Relaxed structures from a DFT study of these cases:
- the reaction HfCl4 → HfCl3* + Cl* at a full inhibitor layer of butylphosphonic acid (bound by BuPO3H2 + OH* → PC4H10O3* + H2O; 3.3 per nm²), less one molecule per cell, on amorphous HfO2 with 6.7 OH per nm²
- HfCl4 adsorbed on a full inhibitor layer of butylphosphonic acid (bound by BuPO3H2 + OH* → PC4H10O3* + H2O; 3.3 per nm²), less one molecule per cell, on amorphous HfO2 with 6.7 OH per nm²
- the reaction O-H* + HfCl4 → O-HfCl3* + HCl at a full inhibitor layer of butylphosphonic acid (bound by BuPO3H2 + OH* → PC4H10O3* + H2O; 3.3 per nm²), less one molecule per cell, on amorphous HfO2 with 6.7 OH per nm²
- the reaction [C4H9O3P]H* + HfCl4 → [C4H9O3P]HfCl3* + HCl at a full inhibitor layer of butylphosphonic acid (bound by BuPO3H2 + OH* → PC4H10O3* + H2O; 3.3 per nm²), less one molecule per cell, on amorphous HfO2 with 6.7 OH per nm²
- the reaction HfCl4 → HfCl3* + Cl* at a full inhibitor layer of butylphosphonic acid (bound by BuPO3H2 + OH* → PC4H10O3* + H2O; 3.3 per nm²) on amorphous HfO2 with 6.7 OH per nm²
- the reaction [C4H10O3P]H* + HfCl4 → [C4H10O3P]HfCl3* + HCl at a full inhibitor layer of butylphosphonic acid (bound by BuPO3H2 + OH* → PC4H10O3* + H2O; 3.3 per nm²) on amorphous HfO2 with 6.7 OH per nm²
- HfCl4 adsorbed on a full inhibitor layer of butylphosphonic acid (bound by BuPO3H2 + OH* → PC4H10O3* + H2O; 3.3 per nm²) on amorphous HfO2 with 6.7 OH per nm²
- the reaction O-H* + HfCl4 → O-HfCl3* + HCl at a full inhibitor layer of butylphosphonic acid (bound by BuPO3H2 + OH* → PC4H10O3* + H2O; 3.3 per nm²) on amorphous HfO2 with 6.7 OH per nm²

They can include metastable forms and reference structures, such as a clean host or a free molecule. Learned potentials proposed many of the starting structures, and made any amorphous part.

A slab (C16H50Hf28O71P4), relaxed in r2SCAN+rVV10 with the first 49 atoms held:
169
Lattice="11.0452 0 0 -0.3012 10.8186 0 0 0 32.5" pbc="T T F"
H 3.936 6.808 6
O 4.147 7.473 6.655
H 0.503 1.544 7.021
H 2.618 3.776 7.005
O 1.034 0.885 7.479
O 1.971 3.436 7.627
H 6.892 8.544 7.691
O 1.544 9.102 7.869
O 9.528 8.735 8.066
Hf 3.057 7.979 8.209
H 4.377 10.627 8.22
O 2.018 6.307 8.3
O 4.565 9.685 8.312
O 6.901 8.257 8.61
Hf -0.088 9.996 8.559
O 10.165 4.413 8.75
Hf 2.333 1.742 8.914
O 4.261 1.958 8.916
Hf 1.026 4.792 8.981
H 6.879 6.044 8.958
O 9.872 0.572 9.287
O 6.962 5.309 9.578
O 7.571 2.533 9.751
Hf 8.725 8.243 9.782
O 1.72 0.124 9.932
Hf 5.617 9.168 10.042
O 1.548 3.061 10.13
Hf 8.717 4.309 10.109
O 3.958 7.954 10.117
Hf 5.618 2.347 10.356
O 9.403 6.454 10.389
O 10.53 9.066 10.431
O 5.564 0.263 10.567
Hf 8.797 1.012 10.78
O 7.66 9.826 10.836
O 0.983 5.385 10.872
O 5.046 4.194 10.951
O 6.887 7.56 10.973
O 9.74 2.813 11.216
Hf 6.206 5.764 11.69
O 1.466 8.172 11.661
Hf 0.733 10.249 11.7
Hf -0.152 6.857 11.828
Hf 0.517 3.438 11.92
O 7.726 4.499 11.956
O 4.279 2.079 12.061
O 6.846 1.814 12.203
Hf 3.387 7.977 12.179
O 5.192 9.052 12.168
O 9.935 0.153 12.272
O 0.978 1.447 12.308
O 4.203 6.095 12.368
O 10.356 5.023 12.648
O 2.813 10.144 12.573
Hf 5.155 0.305 12.67
Hf 7.396 8.704 12.728
Hf 4.017 4.009 12.762
O 9.408 8.077 12.763
O 2.133 3.76 13.181
O 6.746 6.883 13.398
O 6.686 10.456 13.499
Hf 7.444 3.094 13.649
O 0.436 9.873 13.693
O 0.373 6.873 13.941
Hf 10.818 1.051 13.962
O 5.62 4.08 13.965
O 8.875 1.752 14.232
O -0.002 3.112 14.199
O 3.088 8.036 14.237
O 8.209 4.865 14.5
O 4.399 0.258 14.561
Hf 10.214 5.062 14.684
Hf 10.175 8.552 14.723
Hf 2.253 10.077 14.716
O 7.971 8.751 14.794
O 1.634 1.109 15.019
O 3.253 5.097 15.038
H 4.746 6.995 14.971
Hf 7.936 0.145 15.135
O 6.576 1.804 15.134
Hf 1.862 3.309 15.257
Hf 7.411 6.66 15.315
Hf 1.929 6.806 15.407
O 9.666 10.528 15.421
O 5.319 6.581 15.634
O 3.779 2.727 15.705
O 9.496 6.81 15.709
O 0.885 5.083 15.791
O 0.957 8.618 15.799
Hf 4.951 4.493 16.056
Hf 4.994 1.174 16.307
O 9.596 3.897 16.502
O 6.893 5.132 16.68
O 3.244 10.132 16.688
O 6.304 10.559 16.688
H 10.101 0.839 16.806
H 7.552 4.434 16.813
H 6.296 9.633 16.989
O 0.789 2.787 17.067
O 7.279 7.883 17.195
O 5.761 2.871 17.328
O 9.674 1.506 17.396
P 10.357 2.958 17.414
H 9.467 6.644 17.4
O 2.576 6.954 17.351
O 4.064 4.962 17.841
H 1.302 0.757 17.927
H 0.843 9.82 18.043
H 5.388 2.958 18.213
P 3.051 10.499 18.19
O 4.156 0.983 18.291
P 3.42 6.233 18.41
O 9.198 6.687 18.363
P 7.869 7.511 18.536
C 1.309 10.699 18.506
H 8.113 4.202 18.793
H 8.959 9.586 18.862
O 4.475 7.189 18.972
H 4 8.504 19.01
C 10.126 3.496 19.103
H 10.59 4.487 19.16
H 5.932 6.817 19.234
O 3.6 9.467 19.183
H 6.557 10.179 19.202
H 1.634 4.981 19.291
O 6.925 6.654 19.418
H 8.2 2.604 19.507
C 8.656 3.599 19.522
C 8.315 8.956 19.486
C 2.339 5.696 19.729
H 0.999 7.383 19.709
H 10.69 2.823 19.756
C 1.218 0.016 19.978
H 0.129 0.142 20.028
C 7.125 9.748 20.03
H 1.72 2.104 20.137
H 8.935 8.576 20.305
H 8.569 0.7 20.442
H 2.961 5.136 20.435
C 1.614 6.839 20.434
H 1.146 9.903 20.504
H 6.446 9.072 20.56
H 2.971 1.032 20.712
C 1.886 1.179 20.702
H 8.813 5.283 20.842
H 2.35 7.554 20.817
C 8.47 4.244 20.895
C 7.864 0.05 20.972
H 7.397 4.301 21.099
H 6.99 0.668 21.201
H -0.031 5.677 21.171
C 0.735 6.346 21.576
H 10.55 8.121 21.645
H 10.262 3.552 21.924
C 9.176 3.524 22.035
C 1.371 1.321 22.127
H 0.284 1.44 22.142
H 8.875 2.475 22.084
H 9.152 9.881 22.096
H 1.336 5.743 22.266
C 0.071 7.487 22.331
C 8.193 10.373 22.268
H 1.808 2.184 22.633
H 1.609 0.432 22.716
H 0.814 8.123 22.819
H 7.538 9.659 22.774
H 8.68 0.38 22.958
H 8.938 3.984 22.996
H 10.427 7.124 23.096

A slab (C16Cl4H50Hf29O71P4), relaxed in r2SCAN+rVV10 with the first 49 atoms held:
174
Lattice="11.0452 0 0 -0.3012 10.8186 0 0 0 32.5" pbc="T T F"
H 3.936 6.808 6
O 4.147 7.473 6.655
H 0.503 1.544 7.021
H 2.618 3.776 7.005
O 1.034 0.885 7.479
O 1.971 3.436 7.627
H 6.892 8.544 7.691
O 1.544 9.102 7.869
O 9.528 8.735 8.066
Hf 3.057 7.979 8.209
H 4.377 10.627 8.22
O 2.018 6.307 8.3
O 4.565 9.685 8.312
O 6.901 8.257 8.61
Hf -0.088 9.996 8.559
O 10.165 4.413 8.75
Hf 2.333 1.742 8.914
O 4.261 1.958 8.916
Hf 1.026 4.792 8.981
H 6.879 6.044 8.958
O 9.872 0.572 9.287
O 6.962 5.309 9.578
O 7.571 2.533 9.751
Hf 8.725 8.243 9.782
O 1.72 0.124 9.932
Hf 5.617 9.168 10.042
O 1.548 3.061 10.13
Hf 8.717 4.309 10.109
O 3.958 7.954 10.117
Hf 5.618 2.347 10.356
O 9.403 6.454 10.389
O 10.53 9.066 10.431
O 5.564 0.263 10.567
Hf 8.797 1.012 10.78
O 7.66 9.826 10.836
O 0.983 5.385 10.872
O 5.046 4.194 10.951
O 6.887 7.56 10.973
O 9.74 2.813 11.216
Hf 6.206 5.764 11.69
O 1.466 8.172 11.661
Hf 0.733 10.249 11.7
Hf -0.152 6.857 11.828
Hf 0.517 3.438 11.92
O 7.726 4.499 11.956
O 4.279 2.079 12.061
O 6.846 1.814 12.203
Hf 3.387 7.977 12.179
O 5.192 9.052 12.168
O 9.927 0.163 12.273
O 0.966 1.446 12.299
O 4.214 6.091 12.385
O 10.341 5.024 12.634
O 2.825 10.142 12.569
Hf 5.154 0.297 12.658
Hf 7.385 8.699 12.737
Hf 4.029 4.007 12.766
O 9.396 8.085 12.755
O 2.148 3.759 13.172
O 6.748 6.866 13.405
O 6.684 10.463 13.521
Hf 7.435 3.089 13.661
O 0.438 9.868 13.682
O 0.384 6.866 13.908
Hf 10.797 1.05 13.973
O 5.597 3.999 14.02
O -0.009 3.115 14.174
O 3.111 8.029 14.232
O 8.844 1.749 14.26
O 8.208 4.841 14.511
O 4.411 0.268 14.561
Hf 10.229 5.061 14.67
Hf 10.163 8.552 14.705
Hf 2.237 10.079 14.708
O 7.935 8.707 14.806
O 1.662 1.117 14.951
H 4.786 6.902 14.988
O 3.287 5.034 15.069
Hf 7.943 0.11 15.171
Hf 1.872 3.284 15.246
O 6.594 1.818 15.297
Hf 7.432 6.641 15.326
O 9.639 10.489 15.342
Hf 1.93 6.813 15.376
O 5.359 6.487 15.65
O 9.517 6.803 15.667
O 0.905 5.081 15.752
O 0.957 8.605 15.77
O 3.772 2.691 15.906
Hf 4.913 4.445 16.144
Hf 4.977 1.084 16.318
O 9.599 3.966 16.55
H 7.742 4.374 16.612
O 6.245 10.446 16.649
O 6.957 4.953 16.707
O 3.142 10.245 16.678
O 0.773 2.755 16.925
H 6.269 9.559 17.044
O 7.361 7.746 17.224
O 2.622 6.981 17.267
H 1.004 0.141 17.499
P 10.467 3.156 17.509
H 9.846 7.154 17.452
O 5.633 2.791 17.685
H 6.594 2.877 17.718
O 9.758 1.768 17.79
O 4.154 5.109 17.916
H 7.243 5.456 18.232
P 2.878 10.447 18.222
O 4.201 0.845 18.365
H 8.991 1.753 18.41
P 3.558 6.454 18.357
O 9.612 7.481 18.352
C 1.492 0.165 18.477
P 8.043 7.401 18.536
O 4.756 7.429 18.563
H 1.535 1.216 18.771
H 10.754 5.095 18.785
H 4.321 8.323 18.817
C 10.759 4.029 19.04
O 7.682 5.952 18.98
O 3.273 9.323 19.102
H 0.74 3.77 19.313
H 0.477 9.098 19.259
Cl 7.385 1.07 19.434
H 10.397 10.434 19.387
C 0.408 10.162 19.503
Hf 5.126 2.1 19.826
H 1.884 7.157 19.816
H 6.589 8.748 19.75
H 8.226 9.382 19.8
H 2.11 5.407 19.9
C 2.634 6.363 19.882
C 7.637 8.467 19.892
H 8.796 3.976 19.981
Cl 2.941 2.998 20.181
C 9.838 3.761 20.229
H 9.889 2.703 20.507
Cl 6.157 3.984 20.801
C 0.837 10.401 20.944
H 10.261 5.673 21.106
H 4.36 5.868 21.088
C 3.499 6.541 21.131
H 3.893 7.563 21.143
H 1.894 10.147 21.06
H 1.054 0.651 21.175
H 7.306 6.848 21.282
C 7.818 7.814 21.267
C 10.27 4.62 21.415
H 8.879 7.613 21.446
Cl 4.902 0.556 21.58
H 0.267 4.384 21.656
H 0.078 8.52 21.705
C 0.001 9.59 21.922
H 9.99 9.864 21.859
H 6.189 8.831 22.22
H 7.699 9.701 22.309
H 8.366 4.728 22.443
H 2.397 5.237 22.429
C 2.728 6.28 22.417
H 1.822 6.897 22.436
C 7.264 8.699 22.377
C 9.396 4.433 22.645
H 9.382 3.387 22.96
H 0.324 9.743 22.953
H 9.762 5.03 23.483
H 4.482 5.949 23.643
C 3.58 6.568 23.646
H 3.895 7.614 23.665
H 7.087 7.107 23.837
C 7.525 8.105 23.753
H 8.597 8.012 23.942
H 7.098 8.725 24.542
H 3.038 6.363 24.57

A slab (C16Cl4H50Hf29O71P4), relaxed in r2SCAN+rVV10 with the first 49 atoms held:
174
Lattice="11.0452 0 0 -0.3012 10.8186 0 0 0 32.5" pbc="T T F"
H 3.936 6.808 6
O 4.147 7.473 6.655
H 0.503 1.544 7.021
H 2.618 3.776 7.005
O 1.034 0.885 7.479
O 1.971 3.436 7.627
H 6.892 8.544 7.691
O 1.544 9.102 7.869
O 9.528 8.735 8.066
Hf 3.057 7.979 8.209
H 4.377 10.627 8.22
O 2.018 6.307 8.3
O 4.565 9.685 8.312
O 6.901 8.257 8.61
Hf -0.088 9.996 8.559
O 10.165 4.413 8.75
Hf 2.333 1.742 8.914
O 4.261 1.958 8.916
Hf 1.026 4.792 8.981
H 6.879 6.044 8.958
O 9.872 0.572 9.287
O 6.962 5.309 9.578
O 7.571 2.533 9.751
Hf 8.725 8.243 9.782
O 1.72 0.124 9.932
Hf 5.617 9.168 10.042
O 1.548 3.061 10.13
Hf 8.717 4.309 10.109
O 3.958 7.954 10.117
Hf 5.618 2.347 10.356
O 9.403 6.454 10.389
O 10.53 9.066 10.431
O 5.564 0.263 10.567
Hf 8.797 1.012 10.78
O 7.66 9.826 10.836
O 0.983 5.385 10.872
O 5.046 4.194 10.951
O 6.887 7.56 10.973
O 9.74 2.813 11.216
Hf 6.206 5.764 11.69
O 1.466 8.172 11.661
Hf 0.733 10.249 11.7
Hf -0.152 6.857 11.828
Hf 0.517 3.438 11.92
O 7.726 4.499 11.956
O 4.279 2.079 12.061
O 6.846 1.814 12.203
Hf 3.387 7.977 12.179
O 5.192 9.052 12.168
O 9.93 0.155 12.276
O 0.973 1.447 12.305
O 4.208 6.093 12.377
O 10.346 5.018 12.633
O 2.811 10.149 12.569
Hf 5.148 0.3 12.659
Hf 7.386 8.689 12.742
Hf 4.025 4.008 12.78
O 9.401 8.085 12.761
O 2.135 3.763 13.178
O 6.75 6.869 13.42
O 6.68 10.452 13.504
Hf 7.439 3.095 13.655
O 0.432 9.881 13.692
O 0.385 6.87 13.905
Hf 10.808 1.053 13.96
O 5.619 4.046 13.998
O 8.861 1.744 14.242
O -0.002 3.112 14.185
O 3.107 8.048 14.222
O 8.218 4.857 14.5
O 4.404 0.264 14.551
Hf 10.227 5.06 14.664
Hf 10.173 8.562 14.707
Hf 2.249 10.084 14.721
O 7.961 8.738 14.818
O 1.628 1.112 15.006
O 3.274 5.07 15.037
H 4.776 6.966 15.044
Hf 7.929 0.124 15.141
O 6.59 1.805 15.206
Hf 1.858 3.305 15.249
Hf 7.426 6.617 15.353
Hf 1.951 6.803 15.355
O 9.657 10.533 15.432
O 3.766 2.701 15.694
O 5.355 6.536 15.69
O 9.524 6.803 15.656
O 0.897 5.091 15.784
O 0.957 8.602 15.772
Hf 4.937 4.444 16.123
Hf 4.98 1.161 16.298
O 9.609 3.897 16.468
O 6.898 5.023 16.683
O 3.229 10.195 16.676
O 6.302 10.55 16.71
H 7.598 4.366 16.819
H 10.068 0.859 16.868
O 0.783 2.771 17.054
H 6.277 9.661 17.097
O 2.792 7.095 17.174
H 9.925 7.106 17.213
O 7.442 7.756 17.299
P 10.374 3.009 17.429
O 9.662 1.547 17.451
O 5.505 2.856 17.506
H 1.319 0.657 17.946
O 3.998 5.011 17.886
O 9.84 7.474 18.141
H 0.829 9.725 18.055
P 3.042 10.369 18.229
O 4.14 0.917 18.322
P 3.503 6.395 18.333
H 8.176 1.442 18.455
P 8.314 7.525 18.512
C 1.302 10.595 18.532
O 4.77 7.176 18.779
H 4.476 8.143 18.948
H 8.973 3.919 19.004
C 10.037 3.662 19.058
H 10.546 4.633 19.083
O 3.667 9.35 19.105
O 8.062 6.139 19.196
H 7.14 5.829 19.3
H 8.435 9.739 19.338
Hf 4.854 2.625 19.389
H 1.641 5.505 19.444
Cl 7.375 1.257 19.476
H 1.713 7.258 19.499
C 2.302 6.349 19.651
Cl 2.614 3.164 19.828
C 8.213 8.764 19.78
H 0.124 0.273 19.971
C 0.859 10.742 19.99
H 6.163 9.393 20.051
H 9.85 1.875 20.25
C 10.299 2.867 20.329
H 9.058 8.519 20.435
H 0.338 8.69 20.353
H 1.736 0.714 20.478
H 0.321 2.715 20.475
Cl 5.986 4.431 20.5
C 6.904 8.787 20.579
H 6.486 7.778 20.654
C 0.917 9.483 20.842
H 1.949 9.127 20.907
C 2.837 6.304 21.08
H 3.597 5.528 21.186
Cl 4.951 1.173 21.313
H 3.33 7.257 21.303
H 8.622 3.651 21.424
C 9.708 3.572 21.545
H 10.085 4.6 21.586
H 1.312 5.045 21.896
H 0.893 6.749 21.894
H 7.66 10.279 21.942
C 7.113 9.33 21.993
C 1.715 6.047 22.079
C 0.369 9.75 22.238
H 10.379 10.101 22.195
H 6.137 9.572 22.417
H 8.819 8.064 22.513
H 0.956 10.523 22.74
H 9.648 1.82 22.819
C 10.041 2.84 22.837
C 7.837 8.344 22.901
H 0.393 8.855 22.863
H 0.077 2.775 22.983
H 7.255 7.425 23.011
C 2.183 6.161 23.521
H 9.613 3.344 23.705
H 2.994 5.457 23.723
H 2.558 7.166 23.732
H 7.994 8.764 23.896
H 1.375 5.95 24.224

A slab (C16Cl3H49Hf29O71P4), relaxed in r2SCAN+rVV10 with the first 49 atoms held:
172
Lattice="11.0452 0 0 -0.3012 10.8186 0 0 0 32.5" pbc="T T F"
H 3.936 6.808 6
O 4.147 7.473 6.655
H 0.503 1.544 7.021
H 2.618 3.776 7.005
O 1.034 0.885 7.479
O 1.971 3.436 7.627
H 6.892 8.544 7.691
O 1.544 9.102 7.869
O 9.528 8.735 8.066
Hf 3.057 7.979 8.209
H 4.377 10.627 8.22
O 2.018 6.307 8.3
O 4.565 9.685 8.312
O 6.901 8.257 8.61
Hf -0.088 9.996 8.559
O 10.165 4.413 8.75
Hf 2.333 1.742 8.914
O 4.261 1.958 8.916
Hf 1.026 4.792 8.981
H 6.879 6.044 8.958
O 9.872 0.572 9.287
O 6.962 5.309 9.578
O 7.571 2.533 9.751
Hf 8.725 8.243 9.782
O 1.72 0.124 9.932
Hf 5.617 9.168 10.042
O 1.548 3.061 10.13
Hf 8.717 4.309 10.109
O 3.958 7.954 10.117
Hf 5.618 2.347 10.356
O 9.403 6.454 10.389
O 10.53 9.066 10.431
O 5.564 0.263 10.567
Hf 8.797 1.012 10.78
O 7.66 9.826 10.836
O 0.983 5.385 10.872
O 5.046 4.194 10.951
O 6.887 7.56 10.973
O 9.74 2.813 11.216
Hf 6.206 5.764 11.69
O 1.466 8.172 11.661
Hf 0.733 10.249 11.7
Hf -0.152 6.857 11.828
Hf 0.517 3.438 11.92
O 7.726 4.499 11.956
O 4.279 2.079 12.061
O 6.846 1.814 12.203
Hf 3.387 7.977 12.179
O 5.192 9.052 12.168
O 9.941 0.152 12.262
O 0.981 1.449 12.303
O 4.205 6.091 12.374
O 10.342 5.022 12.635
O 2.813 10.141 12.568
Hf 5.166 0.302 12.659
Hf 7.383 8.692 12.745
Hf 4.019 4.003 12.77
O 9.399 8.085 12.762
O 2.134 3.772 13.185
O 6.737 6.876 13.423
O 6.686 10.45 13.519
Hf 7.439 3.092 13.657
O 0.44 9.874 13.688
O 0.386 6.872 13.911
Hf 10.805 1.049 13.95
O 5.606 4.063 14.003
O 8.861 1.741 14.231
O -0.011 3.107 14.172
O 3.105 8.043 14.239
O 4.394 0.264 14.536
O 8.189 4.868 14.503
Hf 10.2 5.055 14.668
Hf 10.17 8.56 14.701
Hf 2.246 10.081 14.718
O 7.956 8.739 14.823
O 1.617 1.114 15.01
O 6.573 1.795 15.14
O 3.253 5.104 15.055
H 4.749 7.02 15.056
Hf 7.937 0.133 15.164
Hf 1.832 3.298 15.256
Hf 7.418 6.645 15.36
Hf 1.926 6.797 15.369
O 9.664 10.513 15.389
O 3.756 2.73 15.684
O 5.324 6.579 15.701
O 9.514 6.807 15.658
O 0.871 5.077 15.77
O 0.968 8.609 15.782
Hf 4.925 4.492 16.077
Hf 4.974 1.181 16.254
O 9.575 3.875 16.435
O 6.875 5.083 16.698
O 3.234 10.265 16.68
O 6.281 10.591 16.717
H 10.138 0.816 16.844
H 7.557 4.406 16.827
O 0.752 2.777 17.07
H 6.236 9.719 17.137
H 9.992 7.343 17.208
O 9.63 1.497 17.336
O 2.603 6.884 17.298
O 7.389 7.791 17.301
O 5.615 2.898 17.38
P 10.311 2.952 17.387
H 1.294 0.658 18.02
O 3.958 4.838 17.966
O 9.849 7.875 18.036
H 0.91 9.715 18.005
P 3.077 10.465 18.235
O 4.095 1.064 18.301
P 3.333 6.181 18.44
P 8.344 7.698 18.467
C 1.325 10.576 18.549
O 4.496 7.072 18.935
C 9.939 3.536 19.028
H 8.849 3.659 19.027
H 4.242 8.066 18.975
H 10.348 4.549 19.094
O 8.347 6.281 19.138
O 3.797 9.469 19.068
Hf 5.073 2.765 19.246
H 7.481 5.849 19.305
H 8.116 9.914 19.28
H 1.775 4.864 19.624
H 1.322 6.568 19.568
C 8.096 8.916 19.731
C 2.155 5.882 19.754
C 0.843 10.584 20.001
H -0.226 10.816 19.978
Cl 6.692 1.29 20.1
H 9.934 1.678 20.091
H 6.009 9.28 20.121
H 0.398 2.574 20.238
C 10.354 2.68 20.212
H 0.495 8.48 20.257
Cl 6.137 4.627 20.359
H 8.992 8.831 20.357
H 1.619 0.583 20.548
H 6.506 7.652 20.529
C 6.819 8.7 20.562
Cl 3.145 2.762 20.671
H 2.085 9.013 20.786
C 1.028 9.287 20.775
C 2.706 6.081 21.167
H 3.596 5.465 21.313
H 3.028 7.12 21.285
H 8.762 3.309 21.505
C 9.856 3.265 21.528
H 10.202 4.3 21.619
H 0.755 6.313 22.042
C 7.024 9.092 22.025
H 1.394 4.68 22.114
H 7.498 10.079 22.073
C 1.669 5.733 22.224
C 0.51 9.432 22.2
H 10.498 9.716 22.209
H 8.822 7.891 22.331
H 6.045 9.202 22.497
H 9.949 1.424 22.664
C 10.324 2.449 22.724
H 1.058 10.214 22.732
H 0.371 2.398 22.761
H 7.328 7.103 22.824
C 7.847 8.064 22.793
H 0.61 8.507 22.769
C 2.179 5.986 23.635
H 9.975 2.876 23.665
H 3.068 5.384 23.836
H 2.453 7.036 23.772
H 8.029 8.384 23.82
H 1.428 5.736 24.385

A slab (C16Cl4H50Hf29O71P4), relaxed in r2SCAN+rVV10 with the first 49 atoms held:
174
Lattice="11.0452 0 0 -0.3012 10.8186 0 0 0 32.5" pbc="T T F"
H 3.936 6.808 6
O 4.147 7.473 6.655
H 0.503 1.544 7.021
H 2.618 3.776 7.005
O 1.034 0.885 7.479
O 1.971 3.436 7.627
H 6.892 8.544 7.691
O 1.544 9.102 7.869
O 9.528 8.735 8.066
Hf 3.057 7.979 8.209
H 4.377 10.627 8.22
O 2.018 6.307 8.3
O 4.565 9.685 8.312
O 6.901 8.257 8.61
Hf -0.088 9.996 8.559
O 10.165 4.413 8.75
Hf 2.333 1.742 8.914
O 4.261 1.958 8.916
Hf 1.026 4.792 8.981
H 6.879 6.044 8.958
O 9.872 0.572 9.287
O 6.962 5.309 9.578
O 7.571 2.533 9.751
Hf 8.725 8.243 9.782
O 1.72 0.124 9.932
Hf 5.617 9.168 10.042
O 1.548 3.061 10.13
Hf 8.717 4.309 10.109
O 3.958 7.954 10.117
Hf 5.618 2.347 10.356
O 9.403 6.454 10.389
O 10.53 9.066 10.431
O 5.564 0.263 10.567
Hf 8.797 1.012 10.78
O 7.66 9.826 10.836
O 0.983 5.385 10.872
O 5.046 4.194 10.951
O 6.887 7.56 10.973
O 9.74 2.813 11.216
Hf 6.206 5.764 11.69
O 1.466 8.172 11.661
Hf 0.733 10.249 11.7
Hf -0.152 6.857 11.828
Hf 0.517 3.438 11.92
O 7.726 4.499 11.956
O 4.279 2.079 12.061
O 6.846 1.814 12.203
Hf 3.387 7.977 12.179
O 5.192 9.052 12.168
O 9.916 0.171 12.273
O 0.958 1.452 12.317
O 4.218 6.093 12.393
O 2.807 10.124 12.547
O 10.35 5.024 12.649
Hf 5.19 0.299 12.66
Hf 7.382 8.719 12.744
Hf 4.021 4 12.753
O 9.401 8.087 12.751
O 2.14 3.771 13.18
O 6.78 6.859 13.402
O 6.674 10.46 13.552
Hf 7.441 3.06 13.675
O 0.424 9.87 13.677
O 0.396 6.875 13.912
Hf 10.766 1.05 13.985
O 5.604 4.017 14.001
O -0.03 3.113 14.223
O 3.114 8.046 14.244
O 8.816 1.713 14.32
O 4.295 0.35 14.49
O 8.228 4.787 14.564
Hf 10.244 5.057 14.686
Hf 10.159 8.543 14.697
Hf 2.203 10.087 14.677
O 7.955 8.699 14.804
H 4.812 6.905 14.928
O 1.608 1.132 14.995
O 3.304 5.059 15.076
O 6.517 1.806 15.239
Hf 7.939 0.064 15.288
Hf 1.871 3.279 15.266
Hf 7.45 6.636 15.321
O 9.653 10.466 15.335
Hf 1.935 6.835 15.392
O 5.371 6.496 15.605
O 0.931 5.101 15.725
O 9.524 6.799 15.674
O 0.956 8.603 15.783
O 3.778 2.727 15.916
Hf 4.941 4.455 16.068
Hf 4.934 1.054 16.234
O 5.876 10.19 16.324
O 9.743 4.062 16.74
H 7.755 4.414 16.689
O 6.965 4.985 16.738
O 3.044 10.283 16.652
H 5.929 9.34 16.786
O 0.954 2.923 17.081
O 7.358 7.792 17.172
O 2.568 6.869 17.349
H 9.763 7.124 17.448
H 6.712 2.716 17.633
H 0.541 10.644 17.561
O 5.743 2.678 17.673
Cl 8.212 0.663 17.784
P 10.773 3.572 17.758
O 4.334 5.165 17.92
O 4.801 7.63 18.245
P 2.788 10.5 18.18
O 4.035 0.972 18.309
H 9.581 1.821 18.315
H 7.134 5.537 18.303
P 3.708 6.518 18.304
O 9.54 7.426 18.362
C 1.377 0.097 18.477
H 0.395 5.756 18.497
P 7.968 7.481 18.52
H 1.304 1.183 18.559
H 4.319 8.475 18.58
O 10.17 2.502 18.728
C 0.295 4.775 18.964
O 7.447 6.111 19.057
O 3.281 9.409 19.057
H 1.306 4.432 19.202
Hf 5.116 2.182 19.64
H 0.612 9.137 19.612
H 8.099 9.583 19.572
C 0.468 10.22 19.696
H 10.431 10.392 19.663
C 7.644 8.626 19.83
H 6.561 8.774 19.836
H 9.477 5.143 20.007
C 3.142 6.479 19.992
H 2.607 5.546 20.143
H 2.428 7.298 20.102
C 10.493 4.819 20.242
Cl 6.894 3.485 20.456
Cl 3.222 3.075 20.648
H 10.402 3.806 20.636
H 5.072 5.884 20.785
Cl 5.624 0.315 20.921
H 4.728 7.601 20.927
C 4.278 6.605 21.01
H 0.06 6.749 20.993
H 2.11 10.623 21.03
C 1.02 10.725 21.023
H 1.105 0.976 21.111
H 9.218 7.995 21.17
C 8.13 8.113 21.191
C 0.031 5.707 21.334
H 7.707 7.122 21.378
H 1.068 5.419 21.527
H 0.649 8.907 22.146
H 8.111 10.059 22.116
C 0.432 9.978 22.21
H 10.392 10.094 22.244
C 7.739 9.05 22.327
C 3.786 6.39 22.436
H 6.649 9.139 22.354
H 3.34 5.393 22.516
H 9.234 5.816 22.482
C 10.29 5.585 22.632
H 2.985 7.106 22.655
H 10.349 4.564 23.018
H 5.72 5.834 23.235
H 0.835 10.343 23.156
H 10.675 6.257 23.402
H 5.325 7.543 23.436
C 4.908 6.533 23.454
H 9.339 8.499 23.685
C 8.25 8.57 23.677
H 7.854 7.58 23.915
H 4.56 6.334 24.468
H 7.951 9.25 24.476
